Relaxed structures from a DFT study of these cases:
- a single Cu adatom on bare tetragonal W2N(001), of the β-Mo2N type
- a 2-atom Cu cluster on bare tetragonal W2N(001), of the β-Mo2N type
- a 3-atom Cu cluster on bare tetragonal W2N(001), of the β-Mo2N type
- a 4-atom Cu cluster on bare tetragonal W2N(001), of the β-Mo2N type
- a 5-atom Cu cluster on bare tetragonal W2N(001), of the β-Mo2N type
- a 6-atom Cu cluster on bare tetragonal W2N(001), of the β-Mo2N type

They can include metastable forms and reference structures, such as a clean host or a free molecule. Learned potentials proposed many of the starting structures, and made any amorphous part.

A slab (Cu2N32W64), relaxed in RPBE with the first 48 atoms held:
98
Lattice="12.1025 0 0 0 12.1025 0 0 0 24.8" pbc="T T F"
W 3.026 0 2
W 9.077 0 2
W 0 3.026 2
W 6.051 3.026 2
W 3.026 6.051 2
W 9.077 6.051 2
W 0 9.077 2
W 6.051 9.077 2
N 4.538 1.513 2.143
N 10.59 1.513 2.143
N 1.513 4.538 2.143
N 7.564 4.538 2.143
N 4.538 7.564 2.143
N 10.59 7.564 2.143
N 1.513 10.59 2.143
N 7.564 10.59 2.143
W 0 0 2.286
W 6.051 0 2.286
W 3.026 3.026 2.286
W 9.077 3.026 2.286
W 0 6.051 2.286
W 6.051 6.051 2.286
W 3.026 9.077 2.286
W 9.077 9.077 2.286
W 1.513 1.513 3.96
W 7.564 1.513 3.96
W 4.538 4.538 3.96
W 10.59 4.538 3.96
W 1.513 7.564 3.96
W 7.564 7.564 3.96
W 4.538 10.59 3.96
W 10.59 10.59 3.96
N 3.026 0 4.103
N 9.077 0 4.103
N 0 3.026 4.103
N 6.051 3.026 4.103
N 3.026 6.051 4.103
N 9.077 6.051 4.103
N 0 9.077 4.103
N 6.051 9.077 4.103
W 4.538 1.513 4.246
W 10.59 1.513 4.246
W 1.513 4.538 4.246
W 7.564 4.538 4.246
W 4.538 7.564 4.246
W 10.59 7.564 4.246
W 1.513 10.59 4.246
W 7.564 10.59 4.246
W 0 0.003 6.098
N 1.51 1.512 6.13
N 7.565 1.511 6.144
N 4.53 4.538 6.138
N 10.589 4.538 6.134
N 1.517 7.562 6.137
N 7.569 7.565 6.138
N 4.541 10.593 6.127
N 10.597 10.594 6.137
W 6.053 0.011 6.199
W 3.013 3.019 6.227
W 9.065 3.018 6.216
W 6.049 6.051 6.209
W 12.1 6.052 6.218
W 3.025 9.082 6.214
W 9.09 9.087 6.222
W 0.001 3.028 6.406
W 6.045 3.037 6.407
W 9.073 6.044 6.413
W 3.027 6.053 6.412
W 6.033 9.059 6.403
W 12.1 9.065 6.412
W 3.025 12.101 6.409
W 9.068 12.084 6.418
W 4.546 1.515 8.082
W 10.617 1.487 8.136
W 1.505 4.55 8.083
W 7.553 4.544 8.089
W 4.548 7.562 8.091
W 10.597 7.55 8.086
W 1.51 10.597 8.089
W 7.565 10.619 8.131
W 7.582 1.498 8.21
W 1.563 1.569 8.185
W 4.545 4.532 8.178
W 10.594 4.526 8.171
W 1.511 7.568 8.175
W 7.548 7.564 8.173
W 10.532 10.535 8.234
W 4.514 10.563 8.167
N 0.05 12.091 8.209
N 6.001 0.003 8.416
N 3.039 3.057 8.52
N 9.065 3.059 8.454
N 0.001 6.045 8.494
N 6.044 6.053 8.498
N 9.056 9.02 8.481
N 3.028 9.052 8.494
Cu 9.053 12.094 9.832
Cu 11.427 12.012 10.308

A slab (Cu3N32W64), relaxed in PBEsol with the first 48 atoms held:
99
Lattice="12.1025 0 0 0 12.1025 0 0 0 24.8" pbc="T T F"
W 3.026 0 2
W 9.077 0 2
W 0 3.026 2
W 6.051 3.026 2
W 3.026 6.051 2
W 9.077 6.051 2
W 0 9.077 2
W 6.051 9.077 2
N 4.538 1.513 2.143
N 10.59 1.513 2.143
N 1.513 4.538 2.143
N 7.564 4.538 2.143
N 4.538 7.564 2.143
N 10.59 7.564 2.143
N 1.513 10.59 2.143
N 7.564 10.59 2.143
W 0 0 2.286
W 6.051 0 2.286
W 3.026 3.026 2.286
W 9.077 3.026 2.286
W 0 6.051 2.286
W 6.051 6.051 2.286
W 3.026 9.077 2.286
W 9.077 9.077 2.286
W 1.513 1.513 3.96
W 7.564 1.513 3.96
W 4.538 4.538 3.96
W 10.59 4.538 3.96
W 1.513 7.564 3.96
W 7.564 7.564 3.96
W 4.538 10.59 3.96
W 10.59 10.59 3.96
N 3.026 0 4.103
N 9.077 0 4.103
N 0 3.026 4.103
N 6.051 3.026 4.103
N 3.026 6.051 4.103
N 9.077 6.051 4.103
N 0 9.077 4.103
N 6.051 9.077 4.103
W 4.538 1.513 4.246
W 10.59 1.513 4.246
W 1.513 4.538 4.246
W 7.564 4.538 4.246
W 4.538 7.564 4.246
W 10.59 7.564 4.246
W 1.513 10.59 4.246
W 7.564 10.59 4.246
W 3.015 3.015 6.011
W 0.008 0.008 6.147
W 6.062 0.001 6.131
N 1.509 1.509 6.061
N 7.564 1.506 6.081
W 9.075 3.014 6.122
N 4.527 4.527 6.077
N 10.587 4.532 6.061
W 0.001 6.062 6.131
W 6.061 6.061 6.115
N 1.506 7.563 6.081
N 7.566 7.566 6.067
W 3.014 9.075 6.122
W 9.079 9.079 6.122
N 4.532 10.586 6.061
N 10.592 10.592 6.069
W 6.064 3.04 6.319
W 12.087 3.008 6.315
W 3.04 6.064 6.319
W 9.103 6.066 6.318
W 6.066 9.103 6.318
W 12.094 9.08 6.321
W 3.008 12.087 6.315
W 9.08 12.094 6.321
W 4.503 1.528 8.006
W 10.569 1.516 7.971
W 1.528 4.503 8.006
W 7.579 4.501 8.009
W 4.501 7.579 8.009
W 10.582 7.571 7.975
W 1.516 10.569 7.971
W 7.571 10.582 7.975
W 1.447 1.448 8.07
W 7.528 1.536 8.101
N 2.982 2.981 8.083
W 10.629 4.552 8.057
W 4.682 4.682 8.112
W 1.536 7.528 8.101
W 7.589 7.588 8.059
W 4.552 10.629 8.057
W 10.592 10.592 8.065
N 9.121 3.022 8.289
N 6.136 6.136 8.299
N 12.072 6.078 8.311
N 3.022 9.121 8.289
N 9.092 9.092 8.342
N 6.078 12.072 8.311
N 12.073 12.073 8.367
Cu 5.952 3.026 9.586
Cu 3.026 5.952 9.586
Cu 3.547 3.547 10.01

A slab (Cu3N32W64), relaxed in PBEsol with the first 48 atoms held:
99
Lattice="12.1025 0 0 0 12.1025 0 0 0 24.8" pbc="T T F"
W 3.026 0 2
W 9.077 0 2
W 0 3.026 2
W 6.051 3.026 2
W 3.026 6.051 2
W 9.077 6.051 2
W 0 9.077 2
W 6.051 9.077 2
N 4.538 1.513 2.143
N 10.59 1.513 2.143
N 1.513 4.538 2.143
N 7.564 4.538 2.143
N 4.538 7.564 2.143
N 10.59 7.564 2.143
N 1.513 10.59 2.143
N 7.564 10.59 2.143
W 0 0 2.286
W 6.051 0 2.286
W 3.026 3.026 2.286
W 9.077 3.026 2.286
W 0 6.051 2.286
W 6.051 6.051 2.286
W 3.026 9.077 2.286
W 9.077 9.077 2.286
W 1.513 1.513 3.96
W 7.564 1.513 3.96
W 4.538 4.538 3.96
W 10.59 4.538 3.96
W 1.513 7.564 3.96
W 7.564 7.564 3.96
W 4.538 10.59 3.96
W 10.59 10.59 3.96
N 3.026 0 4.103
N 9.077 0 4.103
N 0 3.026 4.103
N 6.051 3.026 4.103
N 3.026 6.051 4.103
N 9.077 6.051 4.103
N 0 9.077 4.103
N 6.051 9.077 4.103
W 4.538 1.513 4.246
W 10.59 1.513 4.246
W 1.513 4.538 4.246
W 7.564 4.538 4.246
W 4.538 7.564 4.246
W 10.59 7.564 4.246
W 1.513 10.59 4.246
W 7.564 10.59 4.246
W 12.071 0.031 6.098
N 1.512 1.512 6.073
N 7.56 1.511 6.067
W 3.021 3.023 6.127
W 9.072 3.03 6.125
N 4.547 4.53 6.064
N 10.592 4.542 6.067
W 6.066 6.036 6.124
W 0.012 6.063 6.138
N 1.519 7.565 6.075
N 7.573 7.556 6.064
W 3.037 9.065 6.066
W 9.079 9.082 6.126
N 4.538 10.583 6.075
N 10.59 10.591 6.072
W 6.04 12.091 6.138
W 3.064 0.027 6.311
W 9.068 0.003 6.315
W 6.065 3.031 6.322
W 12.1 3.035 6.316
W 3.033 6.036 6.316
W 9.072 6.037 6.322
W 12.076 9.039 6.311
W 6.067 9.069 6.316
W 4.507 1.483 8.025
W 10.586 1.517 7.964
W 1.516 4.54 7.973
W 7.573 4.53 7.977
W 4.575 7.529 7.959
W 10.619 7.595 8.024
W 1.478 10.626 7.985
W 7.563 10.587 7.973
W 1.56 1.512 8.088
W 7.582 1.51 8.062
W 4.547 4.541 8.062
W 10.592 4.521 8.062
W 1.487 7.522 8.109
W 7.563 7.557 8.062
N 3.114 8.989 8.139
W 10.59 10.545 8.087
W 4.58 10.616 8.109
N 12.054 0.049 8.24
N 6.096 0.016 8.32
N 9.072 3.031 8.342
N 3.03 3.06 8.302
N 6.086 6.017 8.337
N 12.087 6.008 8.32
N 9.043 9.073 8.301
Cu 0.102 9.111 9.596
Cu 2.992 12 9.597
Cu 2.498 9.604 10.02

A slab (Cu3N32W64, net moment 0.9 μB), relaxed in r2SCAN+rVV10 with the first 48 atoms held:
99
Lattice="12.1025 0 0 0 12.1025 0 0 0 24.8" pbc="T T F"
W 3.026 0 2
W 9.077 0 2
W 0 3.026 2
W 6.051 3.026 2
W 3.026 6.051 2
W 9.077 6.051 2
W 0 9.077 2
W 6.051 9.077 2
N 4.538 1.513 2.143
N 10.59 1.513 2.143
N 1.513 4.538 2.143
N 7.564 4.538 2.143
N 4.538 7.564 2.143
N 10.59 7.564 2.143
N 1.513 10.59 2.143
N 7.564 10.59 2.143
W 0 0 2.286
W 6.051 0 2.286
W 3.026 3.026 2.286
W 9.077 3.026 2.286
W 0 6.051 2.286
W 6.051 6.051 2.286
W 3.026 9.077 2.286
W 9.077 9.077 2.286
W 1.513 1.513 3.96
W 7.564 1.513 3.96
W 4.538 4.538 3.96
W 10.59 4.538 3.96
W 1.513 7.564 3.96
W 7.564 7.564 3.96
W 4.538 10.59 3.96
W 10.59 10.59 3.96
N 3.026 0 4.103
N 9.077 0 4.103
N 0 3.026 4.103
N 6.051 3.026 4.103
N 3.026 6.051 4.103
N 9.077 6.051 4.103
N 0 9.077 4.103
N 6.051 9.077 4.103
W 4.538 1.513 4.246
W 10.59 1.513 4.246
W 1.513 4.538 4.246
W 7.564 4.538 4.246
W 4.538 7.564 4.246
W 10.59 7.564 4.246
W 1.513 10.59 4.246
W 7.564 10.59 4.246
W 3.014 3.014 5.982
N 1.513 1.513 6.067
N 7.562 1.504 6.086
W 9.073 3.015 6.11
N 4.518 4.518 6.092
N 10.582 4.53 6.065
W 6.059 6.059 6.122
W 12.1 6.064 6.136
N 1.504 7.562 6.086
N 7.562 7.562 6.072
W 3.015 9.073 6.11
W 9.08 9.08 6.12
N 4.53 10.582 6.065
N 10.593 10.593 6.074
W 6.064 12.1 6.136
W 0.012 0.012 6.156
W 6.069 3.044 6.342
W 12.083 3.003 6.329
W 3.044 6.069 6.342
W 9.107 6.07 6.333
W 6.07 9.107 6.333
W 12.09 9.08 6.337
W 3.003 12.083 6.329
W 9.08 12.09 6.337
W 4.489 1.537 8.008
W 10.561 1.526 7.971
W 1.536 4.489 8.008
W 7.589 4.49 8.019
W 4.49 7.59 8.019
W 10.577 7.579 7.977
W 1.526 10.561 7.971
W 7.579 10.577 7.977
W 1.431 1.431 8.085
W 7.512 1.525 8.115
N 2.978 2.978 8.059
W 10.649 4.568 8.068
W 4.711 4.71 8.13
W 1.525 7.512 8.115
W 7.591 7.591 8.07
W 4.568 10.65 8.068
W 10.598 10.598 8.078
N 9.127 3.024 8.283
N 12.072 6.087 8.339
N 6.156 6.156 8.331
N 3.024 9.127 8.283
N 6.087 12.073 8.339
N 9.097 9.097 8.367
N 12.065 12.065 8.403
Cu 5.951 3.024 9.596
Cu 3.024 5.951 9.596
Cu 3.563 3.563 10.014

A slab (Cu3N32W64), relaxed in RPBE with the first 48 atoms held:
99
Lattice="12.1025 0 0 0 12.1025 0 0 0 24.8" pbc="T T F"
W 3.026 0 2
W 9.077 0 2
W 0 3.026 2
W 6.051 3.026 2
W 3.026 6.051 2
W 9.077 6.051 2
W 0 9.077 2
W 6.051 9.077 2
N 4.538 1.513 2.143
N 10.59 1.513 2.143
N 1.513 4.538 2.143
N 7.564 4.538 2.143
N 4.538 7.564 2.143
N 10.59 7.564 2.143
N 1.513 10.59 2.143
N 7.564 10.59 2.143
W 0 0 2.286
W 6.051 0 2.286
W 3.026 3.026 2.286
W 9.077 3.026 2.286
W 0 6.051 2.286
W 6.051 6.051 2.286
W 3.026 9.077 2.286
W 9.077 9.077 2.286
W 1.513 1.513 3.96
W 7.564 1.513 3.96
W 4.538 4.538 3.96
W 10.59 4.538 3.96
W 1.513 7.564 3.96
W 7.564 7.564 3.96
W 4.538 10.59 3.96
W 10.59 10.59 3.96
N 3.026 0 4.103
N 9.077 0 4.103
N 0 3.026 4.103
N 6.051 3.026 4.103
N 3.026 6.051 4.103
N 9.077 6.051 4.103
N 0 9.077 4.103
N 6.051 9.077 4.103
W 4.538 1.513 4.246
W 10.59 1.513 4.246
W 1.513 4.538 4.246
W 7.564 4.538 4.246
W 4.538 7.564 4.246
W 10.59 7.564 4.246
W 1.513 10.59 4.246
W 7.564 10.59 4.246
N 1.518 1.518 6.126
N 7.562 1.514 6.143
N 4.537 4.537 6.12
N 10.589 4.538 6.124
N 1.514 7.562 6.143
N 7.558 7.558 6.129
N 4.538 10.589 6.124
N 10.591 10.591 6.129
W 0.009 0.009 6.21
W 6.06 0.009 6.208
W 3.038 3.038 6.175
W 9.069 3.016 6.207
W 6.034 6.034 6.194
W 0.009 6.06 6.208
W 3.017 9.069 6.207
W 9.071 9.071 6.209
W 6.054 3.029 6.423
W 12.098 3.025 6.401
W 3.029 6.054 6.423
W 9.086 6.057 6.399
W 6.057 9.085 6.399
W 12.092 9.088 6.399
W 3.025 12.098 6.401
W 9.088 12.092 6.398
W 4.541 1.516 8.12
W 10.589 1.512 8.078
W 1.517 4.541 8.12
W 7.562 4.534 8.119
W 4.534 7.562 8.119
W 10.589 7.568 8.079
W 1.512 10.589 8.078
W 7.568 10.59 8.079
W 1.473 1.473 8.164
W 7.556 1.523 8.21
W 10.592 4.542 8.159
W 1.523 7.556 8.21
W 7.6 7.6 8.164
W 4.541 10.592 8.159
W 10.589 10.589 8.167
N 2.985 2.985 8.347
W 4.544 4.544 8.279
N 9.12 3.014 8.439
N 6.095 6.095 8.384
N 12.063 6.066 8.444
N 3.014 9.12 8.44
N 6.066 12.063 8.444
N 9.092 9.092 8.505
N 12.084 12.084 8.501
Cu 6.087 2.997 9.814
Cu 2.997 6.087 9.814
Cu 4.37 4.37 10.834

A slab (Cu4N32W64), relaxed in PBEsol with the first 48 atoms held:
100
Lattice="12.1025 0 0 0 12.1025 0 0 0 24.8" pbc="T T F"
W 3.026 0 2
W 9.077 0 2
W 0 3.026 2
W 6.051 3.026 2
W 3.026 6.051 2
W 9.077 6.051 2
W 0 9.077 2
W 6.051 9.077 2
N 4.538 1.513 2.143
N 10.59 1.513 2.143
N 1.513 4.538 2.143
N 7.564 4.538 2.143
N 4.538 7.564 2.143
N 10.59 7.564 2.143
N 1.513 10.59 2.143
N 7.564 10.59 2.143
W 0 0 2.286
W 6.051 0 2.286
W 3.026 3.026 2.286
W 9.077 3.026 2.286
W 0 6.051 2.286
W 6.051 6.051 2.286
W 3.026 9.077 2.286
W 9.077 9.077 2.286
W 1.513 1.513 3.96
W 7.564 1.513 3.96
W 4.538 4.538 3.96
W 10.59 4.538 3.96
W 1.513 7.564 3.96
W 7.564 7.564 3.96
W 4.538 10.59 3.96
W 10.59 10.59 3.96
N 3.026 0 4.103
N 9.077 0 4.103
N 0 3.026 4.103
N 6.051 3.026 4.103
N 3.026 6.051 4.103
N 9.077 6.051 4.103
N 0 9.077 4.103
N 6.051 9.077 4.103
W 4.538 1.513 4.246
W 10.59 1.513 4.246
W 1.513 4.538 4.246
W 7.564 4.538 4.246
W 4.538 7.564 4.246
W 10.59 7.564 4.246
W 1.513 10.59 4.246
W 7.564 10.59 4.246
W 12.093 12.101 5.958
N 1.503 1.505 6.076
N 7.556 1.517 6.059
W 3.031 3.028 6.125
W 9.07 3.049 6.128
N 4.541 4.537 6.064
N 10.583 4.541 6.08
W 6.057 6.048 6.119
W 12.099 6.05 6.114
N 1.508 7.562 6.073
N 7.565 7.567 6.066
W 3.051 9.052 6.123
W 9.087 9.087 6.147
N 4.54 10.581 6.076
N 10.589 10.592 6.069
W 6.048 12.093 6.118
W 3.061 0.036 6.303
W 0.02 3.048 6.313
W 6.072 3.039 6.319
W 9.066 6.049 6.324
W 3.038 6.063 6.317
W 12.062 9.047 6.309
W 6.055 9.069 6.319
W 9.047 12.087 6.3
W 4.535 1.466 8.018
W 10.597 1.485 7.977
W 1.474 4.534 8.018
W 7.558 4.549 7.978
W 4.548 7.545 7.973
W 10.627 7.573 8.026
W 1.487 10.603 7.997
W 7.548 10.601 7.973
N 12.064 12.098 7.988
W 7.602 1.518 8.053
W 1.626 1.621 8.117
W 10.609 4.491 8.1
W 4.546 4.562 8.057
W 1.502 7.619 8.088
W 7.569 7.561 8.06
W 10.509 10.547 8.099
W 4.498 10.627 8.093
N 6.088 -0.001 8.291
N 9.037 3.05 8.311
N 3.1 3.091 8.307
N 0.003 6.058 8.258
N 6.066 6.055 8.343
N 3.086 9.034 8.282
N 9.019 9.058 8.344
Cu 12.086 2.838 9.608
Cu 0.031 9.248 9.6
Cu 2.914 12.082 9.608
Cu 0.457 0.21 9.948

A slab (Cu4N32W64), relaxed in PBEsol with the first 48 atoms held:
100
Lattice="12.1025 0 0 0 12.1025 0 0 0 24.8" pbc="T T F"
W 3.026 0 2
W 9.077 0 2
W 0 3.026 2
W 6.051 3.026 2
W 3.026 6.051 2
W 9.077 6.051 2
W 0 9.077 2
W 6.051 9.077 2
N 4.538 1.513 2.143
N 10.59 1.513 2.143
N 1.513 4.538 2.143
N 7.564 4.538 2.143
N 4.538 7.564 2.143
N 10.59 7.564 2.143
N 1.513 10.59 2.143
N 7.564 10.59 2.143
W 0 0 2.286
W 6.051 0 2.286
W 3.026 3.026 2.286
W 9.077 3.026 2.286
W 0 6.051 2.286
W 6.051 6.051 2.286
W 3.026 9.077 2.286
W 9.077 9.077 2.286
W 1.513 1.513 3.96
W 7.564 1.513 3.96
W 4.538 4.538 3.96
W 10.59 4.538 3.96
W 1.513 7.564 3.96
W 7.564 7.564 3.96
W 4.538 10.59 3.96
W 10.59 10.59 3.96
N 3.026 0 4.103
N 9.077 0 4.103
N 0 3.026 4.103
N 6.051 3.026 4.103
N 3.026 6.051 4.103
N 9.077 6.051 4.103
N 0 9.077 4.103
N 6.051 9.077 4.103
W 4.538 1.513 4.246
W 10.59 1.513 4.246
W 1.513 4.538 4.246
W 7.564 4.538 4.246
W 4.538 7.564 4.246
W 10.59 7.564 4.246
W 1.513 10.59 4.246
W 7.564 10.59 4.246
W 9.086 9.077 5.957
W 6.023 0.028 6.12
N 1.51 1.511 6.067
N 7.567 1.515 6.074
W 3.021 3.03 6.121
W 9.079 3.027 6.117
N 4.536 4.54 6.064
N 10.596 4.536 6.08
W 0.008 6.027 6.127
W 6.049 6.051 6.127
N 1.52 7.559 6.058
N 7.572 7.571 6.075
W 3.028 9.085 6.118
N 4.535 10.599 6.076
N 10.589 10.587 6.069
W 12.092 12.094 6.147
W 3.022 0.009 6.318
W 9.12 0.031 6.308
W 0.011 3.028 6.325
W 6.04 3.015 6.318
W 3.006 6.038 6.32
W 9.057 6.028 6.313
W 6.013 9.039 6.3
W 0.03 9.093 6.301
W 4.529 1.53 7.973
W 10.55 1.498 8.029
W 1.518 4.529 7.978
W 7.601 4.547 8.021
W 4.546 7.61 8.02
W 10.584 7.588 7.975
N 9.117 9.075 7.983
W 1.527 10.58 7.973
W 7.582 10.581 7.99
W 1.511 1.516 8.061
W 7.583 1.458 8.089
W 4.532 4.515 8.057
W 10.571 4.585 8.1
W 7.464 7.469 8.119
W 1.48 7.56 8.053
W 4.578 10.551 8.092
W 10.668 10.632 8.1
N 0.057 0.02 8.346
N 5.992 0.045 8.279
N 3.011 3.025 8.346
N 9.076 3.021 8.262
N 0.041 6.029 8.311
N 5.982 5.992 8.306
N 2.988 9.079 8.289
Cu 9.095 6.243 9.611
Cu 6.161 9.1 9.607
Cu 9.037 11.903 9.612
Cu 8.621 8.994 9.94

A slab (Cu4N32W64, net moment 1 μB), relaxed in r2SCAN+rVV10 with the first 48 atoms held:
100
Lattice="12.1025 0 0 0 12.1025 0 0 0 24.8" pbc="T T F"
W 3.026 0 2
W 9.077 0 2
W 0 3.026 2
W 6.051 3.026 2
W 3.026 6.051 2
W 9.077 6.051 2
W 0 9.077 2
W 6.051 9.077 2
N 4.538 1.513 2.143
N 10.59 1.513 2.143
N 1.513 4.538 2.143
N 7.564 4.538 2.143
N 4.538 7.564 2.143
N 10.59 7.564 2.143
N 1.513 10.59 2.143
N 7.564 10.59 2.143
W 0 0 2.286
W 6.051 0 2.286
W 3.026 3.026 2.286
W 9.077 3.026 2.286
W 0 6.051 2.286
W 6.051 6.051 2.286
W 3.026 9.077 2.286
W 9.077 9.077 2.286
W 1.513 1.513 3.96
W 7.564 1.513 3.96
W 4.538 4.538 3.96
W 10.59 4.538 3.96
W 1.513 7.564 3.96
W 7.564 7.564 3.96
W 4.538 10.59 3.96
W 10.59 10.59 3.96
N 3.026 0 4.103
N 9.077 0 4.103
N 0 3.026 4.103
N 6.051 3.026 4.103
N 3.026 6.051 4.103
N 9.077 6.051 4.103
N 0 9.077 4.103
N 6.051 9.077 4.103
W 4.538 1.513 4.246
W 10.59 1.513 4.246
W 1.513 4.538 4.246
W 7.564 4.538 4.246
W 4.538 7.564 4.246
W 10.59 7.564 4.246
W 1.513 10.59 4.246
W 7.564 10.59 4.246
W 9.085 9.078 5.928
W 6.02 0.033 6.129
N 1.51 1.511 6.07
N 7.57 1.518 6.08
W 3.019 3.03 6.116
W 9.08 3.028 6.09
N 4.536 4.544 6.068
N 10.597 4.535 6.085
W 0.013 6.021 6.135
W 6.046 6.051 6.13
N 1.524 7.562 6.062
N 7.58 7.581 6.088
W 3.032 9.084 6.1
N 4.538 10.6 6.082
N 10.584 10.584 6.077
W 12.091 12.092 6.153
W 3.021 0.01 6.335
W 9.128 0.04 6.327
W 0.013 3.027 6.344
W 6.034 3.014 6.333
W 3.001 6.035 6.337
W 9.049 6.022 6.334
W 6.004 9.029 6.324
W 0.04 9.102 6.315
W 4.517 1.54 7.975
W 10.531 1.512 8.042
W 1.524 4.519 7.983
W 7.62 4.537 8.03
W 4.536 7.627 8.034
W 10.573 7.612 7.976
N 9.113 9.089 7.961
W 1.538 10.566 7.974
W 7.609 10.568 7.998
W 7.554 1.434 8.101
W 1.501 1.504 8.072
W 4.531 4.514 8.068
W 10.582 4.612 8.114
W 7.429 7.431 8.135
W 1.453 7.545 8.064
W 4.603 10.566 8.107
W 10.691 10.643 8.115
N 9.072 3.02 8.236
N 5.98 0.048 8.314
N 0.041 6.024 8.345
N 5.96 5.972 8.336
N 2.985 9.076 8.278
N 0.068 0.022 8.377
N 3.004 3.02 8.366
Cu 9.099 6.247 9.625
Cu 6.173 9.102 9.618
Cu 9.047 11.927 9.614
Cu 8.62 8.821 9.954

A slab (Cu4N32W64), relaxed in RPBE with the first 48 atoms held:
100
Lattice="12.1025 0 0 0 12.1025 0 0 0 24.8" pbc="T T F"
W 3.026 0 2
W 9.077 0 2
W 0 3.026 2
W 6.051 3.026 2
W 3.026 6.051 2
W 9.077 6.051 2
W 0 9.077 2
W 6.051 9.077 2
N 4.538 1.513 2.143
N 10.59 1.513 2.143
N 1.513 4.538 2.143
N 7.564 4.538 2.143
N 4.538 7.564 2.143
N 10.59 7.564 2.143
N 1.513 10.59 2.143
N 7.564 10.59 2.143
W 0 0 2.286
W 6.051 0 2.286
W 3.026 3.026 2.286
W 9.077 3.026 2.286
W 0 6.051 2.286
W 6.051 6.051 2.286
W 3.026 9.077 2.286
W 9.077 9.077 2.286
W 1.513 1.513 3.96
W 7.564 1.513 3.96
W 4.538 4.538 3.96
W 10.59 4.538 3.96
W 1.513 7.564 3.96
W 7.564 7.564 3.96
W 4.538 10.59 3.96
W 10.59 10.59 3.96
N 3.026 0 4.103
N 9.077 0 4.103
N 0 3.026 4.103
N 6.051 3.026 4.103
N 3.026 6.051 4.103
N 9.077 6.051 4.103
N 0 9.077 4.103
N 6.051 9.077 4.103
W 4.538 1.513 4.246
W 10.59 1.513 4.246
W 1.513 4.538 4.246
W 7.564 4.538 4.246
W 4.538 7.564 4.246
W 10.59 7.564 4.246
W 1.513 10.59 4.246
W 7.564 10.59 4.246
W 9.083 9.076 6.019
N 1.508 1.51 6.132
N 7.566 1.514 6.14
N 4.54 4.541 6.129
N 10.594 4.534 6.145
N 1.519 7.559 6.121
N 7.572 7.571 6.135
N 4.535 10.598 6.141
N 10.588 10.584 6.132
W 6.03 0.022 6.203
W 3.022 3.029 6.199
W 9.077 3.028 6.203
W 0.003 6.031 6.205
W 6.057 6.057 6.214
W 3.029 9.087 6.202
W 12.089 12.09 6.229
W 3.019 0.007 6.406
W 9.114 0.028 6.394
W 0.008 3.026 6.414
W 6.043 3.019 6.407
W 3.01 6.039 6.404
W 9.057 6.027 6.397
W 6.015 9.043 6.384
W 0.024 9.088 6.388
W 4.528 1.531 8.084
W 10.55 1.493 8.141
W 1.517 4.529 8.089
W 7.6 4.556 8.137
W 4.558 7.611 8.135
W 10.579 7.58 8.088
N 9.102 9.067 8.079
W 1.523 10.582 8.085
W 7.579 10.581 8.102
W 1.515 1.519 8.168
W 7.59 1.459 8.197
W 4.526 4.511 8.162
W 10.57 4.59 8.208
W 7.489 7.492 8.23
W 1.49 7.558 8.155
W 4.576 10.544 8.201
W 10.653 10.639 8.212
N 5.991 0.045 8.424
N 9.077 3.023 8.408
N 5.983 5.994 8.448
N 2.986 9.079 8.442
N 0.057 0.021 8.498
N 3.01 3.024 8.512
N 0.044 6.032 8.461
Cu 6.17 9.095 9.849
Cu 9.089 6.272 9.87
Cu 9.031 11.858 9.875
Cu 8.699 9.092 10.179

A slab (Cu5N32W64), relaxed in PBEsol with the first 48 atoms held:
101
Lattice="12.1025 0 0 0 12.1025 0 0 0 24.8" pbc="T T F"
W 3.026 0 2
W 9.077 0 2
W 0 3.026 2
W 6.051 3.026 2
W 3.026 6.051 2
W 9.077 6.051 2
W 0 9.077 2
W 6.051 9.077 2
N 4.538 1.513 2.143
N 10.59 1.513 2.143
N 1.513 4.538 2.143
N 7.564 4.538 2.143
N 4.538 7.564 2.143
N 10.59 7.564 2.143
N 1.513 10.59 2.143
N 7.564 10.59 2.143
W 0 0 2.286
W 6.051 0 2.286
W 3.026 3.026 2.286
W 9.077 3.026 2.286
W 0 6.051 2.286
W 6.051 6.051 2.286
W 3.026 9.077 2.286
W 9.077 9.077 2.286
W 1.513 1.513 3.96
W 7.564 1.513 3.96
W 4.538 4.538 3.96
W 10.59 4.538 3.96
W 1.513 7.564 3.96
W 7.564 7.564 3.96
W 4.538 10.59 3.96
W 10.59 10.59 3.96
N 3.026 0 4.103
N 9.077 0 4.103
N 0 3.026 4.103
N 6.051 3.026 4.103
N 3.026 6.051 4.103
N 9.077 6.051 4.103
N 0 9.077 4.103
N 6.051 9.077 4.103
W 4.538 1.513 4.246
W 10.59 1.513 4.246
W 1.513 4.538 4.246
W 7.564 4.538 4.246
W 4.538 7.564 4.246
W 10.59 7.564 4.246
W 1.513 10.59 4.246
W 7.564 10.59 4.246
W 0 6.051 5.906
W 0 0 6.111
W 6.051 0 6.119
N 1.52 1.507 6.075
N 7.564 1.513 6.062
W 3.06 2.992 6.123
W 9.078 3.027 6.133
N 4.544 4.531 6.075
N 10.595 4.544 6.071
W 6.051 6.051 6.112
N 1.508 7.559 6.071
N 7.558 7.571 6.075
W 3.024 9.076 6.133
W 9.043 9.111 6.122
N 4.539 10.59 6.062
N 10.582 10.595 6.075
W 3.037 0.008 6.322
W 6.044 3.014 6.322
W 12.061 2.981 6.297
W 9.033 6.01 6.296
W 3.07 6.093 6.297
W 0.042 9.121 6.296
W 6.059 9.088 6.322
W 9.066 12.095 6.322
N 0 6.051 7.913
W 4.552 1.499 7.977
W 10.64 1.534 8.027
W 1.494 4.557 7.973
W 7.586 4.589 8.027
W 4.517 7.514 8.027
W 10.608 7.545 7.972
W 1.462 10.568 8.028
W 7.551 10.603 7.976
W 7.556 1.504 8.055
W 1.484 1.576 8.091
W 10.518 4.467 8.116
W 4.476 4.568 8.091
W 7.627 7.535 8.09
W 1.585 7.636 8.116
W 10.62 10.527 8.09
W 4.548 10.599 8.055
N 0 0 8.257
N 3.079 2.973 8.288
N 9.023 2.972 8.31
N 6.051 6.052 8.257
N 3.08 9.131 8.31
N 9.024 9.13 8.288
N 6.052 0 8.351
Cu 0.044 3.247 9.635
Cu 2.805 6.007 9.634
Cu 9.298 6.095 9.634
Cu 12.058 8.856 9.634
Cu 0.001 6.054 9.901
